Relaxed structures: R-3 ZnPdF6(01-12) on Pnma SrCO3(101)

2 cells of ZnPdF6(01-12) on 1 of SrCO3(101), with [2-1-10] along [010]; the film is strained by +5.0% and −3.9% in the plane and +0.4% along its normal. The learned potential PET-MAD placed the film on the substrate, for up to three pairs of terminations. DFT then relaxed up to 6 Å on each side of the interface, with the rest of the substrate held and the rest of the film rigid, and the same atoms of each slab alone.

The interface (16 C, 72 F, 48 O, 12 Pd, 16 Sr and 12 Zn atoms), relaxed in r2SCAN+rVV10:
176
Lattice="5.1074 0 0 0 10.2787 0 0 0 56" pbc="T T F"
O 2.699 10.059 7.584
O 4.949 10.053 7.589
C 3.825 0.295 7.905
Sr 1.27 1.914 8.067
O 0.164 4.204 8.412
O 2.385 4.184 8.438
O 3.827 1.422 8.566
C 1.277 4.77 8.687
Sr 1.274 8.334 8.724
O 1.282 5.925 9.295
O 3.829 7.765 9.424
Sr 3.829 5.321 10.207
C 3.829 8.764 10.228
O 1.277 1.886 10.502
O 2.717 9.292 10.608
O 4.94 9.289 10.612
C 1.278 3.012 11.135
Sr 3.83 1.368 11.167
O 2.391 3.546 11.484
O 0.164 3.553 11.472
O 2.717 6.633 12.361
O 4.944 6.63 12.366
C 3.831 7.151 12.746
Sr 1.277 8.806 12.695
O 0.158 0.875 13.232
O 2.395 0.875 13.232
O 3.831 8.241 13.437
Sr 1.277 4.817 13.505
C 1.277 1.408 13.605
O 3.831 4.31 14.287
O 1.277 2.426 14.398
C 3.831 5.328 15.08
Sr 3.831 1.919 15.18
O 1.277 8.774 15.248
O 2.712 5.861 15.453
O 4.949 5.861 15.453
C 1.277 9.864 15.938
Sr 3.831 8.209 15.99
O 0.158 0.116 16.314
O 2.395 0.116 16.314
O 2.712 3.217 17.208
O 4.949 3.217 17.208
Sr 1.277 5.403 17.532
C 3.831 3.748 17.584
O 0.158 7.751 18.069
O 2.395 7.751 18.069
Sr 1.277 1.415 18.342
O 3.831 4.838 18.274
C 1.277 8.283 18.442
O 3.831 0.907 19.124
O 1.277 9.302 19.235
C 3.831 1.925 19.917
Sr 3.831 8.794 20.017
O 1.277 5.37 20.085
O 2.712 2.458 20.29
O 4.949 2.458 20.29
Sr 3.831 4.806 20.847
C 1.278 6.45 20.79
O 0.164 6.972 21.172
O 2.393 6.975 21.165
O 2.702 10.07 22.003
O 4.929 10.034 22.115
Sr 1.271 1.975 22.342
C 3.804 0.308 22.419
O 2.386 4.349 22.909
O 0.152 4.317 22.953
O 3.794 1.413 23.079
C 1.273 4.843 23.317
Sr 1.292 8.245 23.281
O 1.269 5.83 24.142
O 3.858 7.65 24.114
O 1.113 2.08 24.818
C 3.87 8.748 24.809
Sr 3.847 5.32 24.952
O 2.79 9.41 24.955
O 4.98 9.196 25.271
Sr 3.925 1.293 25.586
C 1.359 2.994 25.68
O 2.519 3.456 25.834
O 0.336 3.414 26.399
F 2.09 6.235 26.64
F 1.844 0.841 27.011
F 4.283 5.381 27.81
F 3.631 7.952 27.889
F 4.258 0.201 27.992
F 3.548 2.677 28.128
Zn 0.2 3.704 28.373
Pd 2.71 6.33 28.426
Zn 0.092 8.875 28.64
Pd 2.637 1.091 28.71
F 1.834 4.695 28.914
F 1.069 7.224 28.927
F 1.06 2.067 29.212
F 1.771 9.72 29.201
F 3.391 6.496 30.239
F 4.585 3.949 30.331
F 3.485 1.339 30.413
F 4.432 9.043 30.439
F 0.997 0.634 31.625
F 1.758 3.255 31.597
F 0.999 5.78 31.588
F 1.724 8.362 31.596
Pd 0.148 4.151 32.129
Zn 2.705 6.706 32.121
Zn 2.688 1.594 32.189
Pd 0.135 9.286 32.163
F 4.394 2.518 32.693
F 3.649 5.057 32.7
F 4.394 7.658 32.693
F 3.649 10.197 32.7
F 0.9 4.38 33.898
F 0.9 9.52 33.898
F 1.943 1.789 33.99
F 1.943 6.928 33.99
F 4.304 1.114 35.188
F 3.551 3.65 35.194
F 4.304 6.254 35.188
F 3.551 8.79 35.194
Pd 2.698 2.02 35.744
Zn 0.142 4.59 35.743
Pd 2.698 7.159 35.744
Zn 0.142 9.729 35.743
F 1.841 0.392 36.292
F 1.095 2.93 36.299
F 1.841 5.531 36.292
F 1.095 8.07 36.299
F 3.454 2.253 37.496
F 3.454 7.393 37.496
F 4.497 4.801 37.589
F 4.497 9.941 37.589
F 0.998 1.523 38.792
F 1.751 4.127 38.786
F 0.998 6.662 38.792
F 1.751 9.266 38.786
Zn 2.696 2.462 39.342
Pd 0.144 5.032 39.342
Zn 2.696 7.602 39.342
Pd 0.144 10.171 39.342
F 3.649 0.803 39.898
F 4.394 3.404 39.891
F 3.649 5.942 39.898
F 4.394 8.543 39.891
F 0.9 0.126 41.095
F 0.9 5.266 41.095
F 1.943 2.674 41.188
F 1.943 7.814 41.188
F 4.304 2 42.385
F 3.551 4.535 42.391
F 4.304 7.139 42.385
F 3.551 9.675 42.391
Pd 2.701 2.903 42.932
Pd 2.701 8.042 42.932
Zn 0.134 0.336 42.973
Zn 0.134 5.475 42.973
F 1.841 1.278 43.501
F 1.11 3.817 43.517
F 1.841 6.418 43.501
F 1.11 8.957 43.517
F 3.501 3.14 44.661
F 3.501 8.28 44.661
F 4.525 0.554 44.826
F 4.525 5.693 44.826
F 1.035 2.399 46.131
F 1.035 7.538 46.131
F 1.729 4.955 46.16
F 1.729 10.094 46.16
Zn 2.753 3.318 46.456
Zn 2.753 8.457 46.456
Pd 0.128 0.777 46.652
Pd 0.128 5.917 46.652
F 3.639 1.737 47.173
F 4.305 4.311 47.18
F 3.639 6.877 47.173
F 4.305 9.45 47.18
F 0.804 0.985 48.37
F 0.804 6.125 48.37

The strained slab of R-3 ZnPdF6(01-12) alone (72 F, 12 Pd and 12 Zn atoms), relaxed in r2SCAN+rVV10:
96
Lattice="5.1074 0 0 0 10.2787 0 0 0 35.84" pbc="T T F"
F 2.026 0.945 7.091
F 2.027 6.085 7.092
F 4.296 0.196 8.307
F 3.62 2.758 8.292
F 4.297 5.338 8.308
F 3.619 7.9 8.292
Pd 2.695 1.149 8.815
Pd 2.696 6.29 8.816
Zn 0.071 3.743 9.014
Zn 0.07 8.883 9.015
F 1.09 2.103 9.298
F 1.791 4.665 9.316
F 1.091 7.243 9.298
F 1.792 9.801 9.316
F 3.392 1.374 10.639
F 3.393 6.515 10.64
F 4.431 3.929 10.809
F 4.431 9.068 10.809
F 0.976 0.64 11.973
F 1.704 3.243 11.95
F 0.976 5.779 11.973
F 1.703 8.382 11.95
Zn 2.686 1.587 12.488
Pd 0.119 4.158 12.537
Zn 2.686 6.726 12.488
Pd 0.119 9.297 12.537
F 4.376 2.528 13.07
F 3.631 5.067 13.077
F 4.376 7.668 13.07
F 3.631 10.206 13.077
F 0.882 4.39 14.275
F 0.882 9.53 14.275
F 1.925 1.799 14.367
F 1.925 6.938 14.367
F 4.286 1.124 15.565
F 3.533 3.66 15.571
F 4.286 6.263 15.565
F 3.533 8.799 15.571
Pd 2.68 2.03 16.121
Zn 0.124 4.599 16.12
Pd 2.68 7.169 16.121
Zn 0.124 9.739 16.12
F 1.823 0.401 16.669
F 1.077 2.94 16.676
F 1.823 5.54 16.669
F 1.077 8.079 16.676
F 3.436 2.263 17.873
F 3.436 7.402 17.873
F 4.479 4.811 17.966
F 4.479 9.95 17.966
F 0.98 1.533 19.169
F 1.733 4.136 19.163
F 0.98 6.672 19.169
F 1.733 9.276 19.163
Zn 2.678 2.472 19.719
Pd 0.126 5.042 19.72
Zn 2.678 7.612 19.719
Pd 0.126 10.181 19.72
F 3.631 0.813 20.275
F 4.376 3.413 20.268
F 3.631 5.952 20.275
F 4.376 8.553 20.268
F 0.882 0.136 21.472
F 0.882 5.275 21.472
F 1.925 2.684 21.564
F 1.925 7.823 21.564
F 4.286 2.009 22.762
F 3.533 4.545 22.768
F 4.286 7.149 22.762
F 3.533 9.684 22.768
Zn 0.116 0.345 23.35
Pd 2.683 2.913 23.309
Zn 0.116 5.485 23.35
Pd 2.683 8.052 23.309
F 1.823 1.288 23.878
F 1.092 3.827 23.894
F 1.823 6.427 23.878
F 1.092 8.966 23.894
F 3.483 3.15 25.038
F 3.483 8.29 25.038
F 4.507 0.563 25.203
F 4.507 5.703 25.203
F 1.017 2.409 26.508
F 1.711 4.965 26.537
F 1.017 7.548 26.508
F 1.711 10.104 26.537
Zn 2.735 3.328 26.833
Zn 2.735 8.467 26.833
Pd 0.11 0.787 27.029
Pd 0.11 5.926 27.029
F 3.621 1.747 27.55
F 3.621 6.886 27.55
F 4.287 4.321 27.557
F 4.287 9.46 27.557
F 0.786 0.995 28.747
F 0.786 6.134 28.747
